Relaxed structures: Fm-3m Na2Te(111) on Cmce P(010)

4 cells of Na2Te(111) on 6 of P(010), with [1-21] along [001]; the film is strained by +1.4% and −3.5% in the plane and +0.9% along its normal. The learned potential PET-MAD placed the film on the substrate, for up to three pairs of terminations. DFT then relaxed up to 6 Å on each side of the interface, with the rest of the substrate held and the rest of the film rigid, and the same atoms of each slab alone.

The interface (40 Na, 120 P and 20 Te atoms), relaxed in r2SCAN+rVV10:
180
Lattice="0 8.9673 0 -9.8614 0 0 0 0 60.48" pbc="T T F"
P -6.582 0.436 7.842
P -3.295 0.436 7.842
P -0.008 0.436 7.842
P -8.226 1.893 7.849
P -4.939 1.893 7.849
P -1.651 1.893 7.849
P -6.582 4.92 7.842
P -3.295 4.92 7.842
P -0.008 4.92 7.842
P -8.226 6.376 7.849
P -4.939 6.376 7.849
P -1.651 6.376 7.849
P -8.225 2.674 9.939
P -4.938 2.674 9.939
P -1.651 2.674 9.939
P -6.583 4.137 9.934
P -3.296 4.137 9.934
P -0.009 4.137 9.934
P -8.225 7.158 9.939
P -4.938 7.158 9.939
P -1.651 7.158 9.939
P -6.583 8.621 9.934
P -3.296 8.621 9.934
P -0.009 8.621 9.934
P -8.218 0.387 13.154
P -4.931 0.387 13.154
P -1.644 0.387 13.154
P -6.574 1.855 13.154
P -3.287 1.855 13.154
P 0 1.855 13.154
P -8.218 4.871 13.154
P -4.931 4.871 13.154
P -1.644 4.871 13.154
P -6.574 6.339 13.154
P -3.287 6.339 13.154
P 0 6.339 13.154
P -6.574 2.629 15.265
P -3.287 2.629 15.265
P 0 2.629 15.265
P -8.218 4.097 15.265
P -4.931 4.097 15.265
P -1.644 4.097 15.265
P -6.574 7.112 15.265
P -3.287 7.112 15.265
P 0 7.112 15.265
P -8.218 8.58 15.265
P -4.931 8.58 15.265
P -1.644 8.58 15.265
P -6.574 0.387 18.484
P -3.287 0.387 18.484
P 0 0.387 18.484
P -8.218 1.855 18.484
P -4.931 1.855 18.484
P -1.644 1.855 18.484
P -6.574 4.871 18.484
P -3.287 4.871 18.484
P 0 4.871 18.484
P -8.218 6.339 18.484
P -4.931 6.339 18.484
P -1.644 6.339 18.484
P -8.218 2.629 20.595
P -4.931 2.629 20.595
P -1.644 2.629 20.595
P -6.574 4.097 20.595
P -3.287 4.097 20.595
P 0 4.097 20.595
P -8.218 7.112 20.595
P -4.931 7.112 20.595
P -1.644 7.112 20.595
P -6.574 8.58 20.595
P -3.287 8.58 20.595
P 0 8.58 20.595
P -8.218 0.387 23.814
P -4.931 0.387 23.814
P -1.644 0.387 23.814
P -6.574 1.855 23.814
P -3.287 1.855 23.814
P 0 1.855 23.814
P -8.218 4.871 23.814
P -4.931 4.871 23.814
P -1.644 4.871 23.814
P -6.574 6.339 23.814
P -3.287 6.339 23.814
P 0 6.339 23.814
P -6.574 2.629 25.925
P -3.287 2.629 25.925
P 0 2.629 25.925
P -8.218 4.097 25.925
P -4.931 4.097 25.925
P -1.644 4.097 25.925
P -6.574 7.112 25.925
P -3.287 7.112 25.925
P 0 7.112 25.925
P -8.218 8.58 25.925
P -4.931 8.58 25.925
P -1.644 8.58 25.925
P -9.857 0.242 29.128
P -3.274 0.243 29.125
P -1.634 1.728 29.142
P -9.846 4.714 29.147
P -6.566 4.733 29.113
P -3.284 4.713 29.149
P -8.216 6.206 29.148
P -4.915 6.204 29.149
P -6.566 0.223 29.155
P -8.203 1.705 29.157
P -4.929 1.706 29.157
P -1.635 6.181 29.162
P -6.566 3.985 31.249
P -8.19 2.48 31.277
P -4.942 2.48 31.278
P -1.633 2.487 31.279
P -9.839 3.947 31.268
P -3.291 3.944 31.269
P -8.225 6.968 31.281
P -4.905 6.968 31.281
P -1.635 6.963 31.276
P -6.565 8.416 31.271
P -3.265 8.457 31.257
P -0.004 8.456 31.259
Na -1.595 0.847 33.842
Na -6.528 0.922 33.857
Na -9.003 5.368 33.856
Na -4.052 5.373 33.856
Te -6.527 3.832 34.893
Te -1.598 3.81 34.889
Te -8.984 8.304 34.892
Te -4.07 8.306 34.892
Na -8.996 2.289 35.977
Na -4.059 2.289 35.977
Na -6.527 6.777 35.98
Na -1.597 6.769 35.976
Na -6.528 3.826 38.04
Na -1.598 3.826 38.035
Na -8.993 8.31 38.038
Na -4.063 8.31 38.038
Te -8.994 2.295 39.119
Te -4.063 2.295 39.119
Te -6.528 6.779 39.119
Te -1.598 6.779 39.119
Na -6.528 0.775 40.186
Na -1.598 0.775 40.186
Na -8.994 5.258 40.186
Na -4.063 5.258 40.186
Na -8.994 2.322 42.258
Na -4.063 2.322 42.258
Na -6.528 6.805 42.258
Na -1.598 6.805 42.258
Te -6.528 0.801 43.325
Te -1.598 0.801 43.325
Te -8.994 5.284 43.325
Te -4.063 5.284 43.325
Na -6.528 3.764 44.392
Na -1.598 3.764 44.392
Na -8.994 8.248 44.392
Na -4.063 8.248 44.392
Na -6.528 0.827 46.465
Na -1.598 0.827 46.465
Na -8.994 5.311 46.465
Na -4.063 5.311 46.465
Te -6.528 3.79 47.532
Te -1.598 3.79 47.532
Te -8.994 8.274 47.532
Te -4.063 8.274 47.532
Na -8.998 2.258 48.603
Na -4.067 2.258 48.603
Na -6.532 6.742 48.603
Na -1.601 6.742 48.603
Na -6.52 3.812 50.651
Na -1.59 3.812 50.651
Na -8.986 8.296 50.651
Na -4.055 8.296 50.651
Te -8.988 2.289 51.773
Te -4.057 2.289 51.773
Te -6.523 6.773 51.773
Te -1.592 6.773 51.773
Na -6.524 0.764 52.682
Na -1.594 0.764 52.682
Na -8.99 5.248 52.682
Na -4.059 5.248 52.682

The strained slab of Fm-3m Na2Te(111) alone (40 Na and 20 Te atoms), relaxed in r2SCAN+rVV10:
60
Lattice="0 8.9673 0 -9.8614 0 0 0 0 32" pbc="T T F"
Na -6.527 0.837 6.652
Na -1.597 0.836 6.653
Na -8.994 5.321 6.654
Na -4.063 5.321 6.652
Te -6.527 3.791 7.551
Te -1.597 3.79 7.55
Te -8.992 8.274 7.551
Te -4.062 8.275 7.55
Na -8.99 2.269 8.668
Na -4.062 2.27 8.672
Na -6.525 6.754 8.67
Na -1.595 6.751 8.669
Na -6.533 3.807 10.713
Na -1.602 3.806 10.709
Na -8.996 8.292 10.713
Na -4.066 8.291 10.71
Te -8.998 2.276 11.785
Te -4.067 2.276 11.785
Te -6.533 6.76 11.785
Te -1.602 6.76 11.785
Na -6.533 0.756 12.852
Na -1.602 0.756 12.852
Na -8.998 5.239 12.852
Na -4.067 5.239 12.852
Na -8.998 2.303 14.924
Na -4.067 2.303 14.924
Na -6.533 6.786 14.924
Na -1.602 6.786 14.924
Te -6.533 0.782 15.991
Te -1.602 0.782 15.991
Te -8.998 5.265 15.991
Te -4.067 5.265 15.991
Na -6.533 3.745 17.058
Na -1.602 3.745 17.058
Na -8.998 8.229 17.058
Na -4.067 8.229 17.058
Na -6.533 0.808 19.13
Na -1.602 0.808 19.13
Na -8.998 5.292 19.13
Na -4.067 5.292 19.13
Te -6.533 3.771 20.198
Te -1.602 3.771 20.198
Te -8.998 8.255 20.198
Te -4.067 8.255 20.198
Na -9.002 2.239 21.269
Na -4.071 2.239 21.269
Na -6.537 6.723 21.269
Na -1.606 6.723 21.269
Na -6.525 3.793 23.317
Na -1.594 3.793 23.317
Na -8.99 8.277 23.317
Na -4.059 8.277 23.317
Te -8.992 2.27 24.439
Te -4.061 2.27 24.439
Te -6.527 6.754 24.439
Te -1.596 6.754 24.439
Na -6.529 0.746 25.348
Na -1.598 0.746 25.348
Na -8.994 5.229 25.348
Na -4.063 5.229 25.348
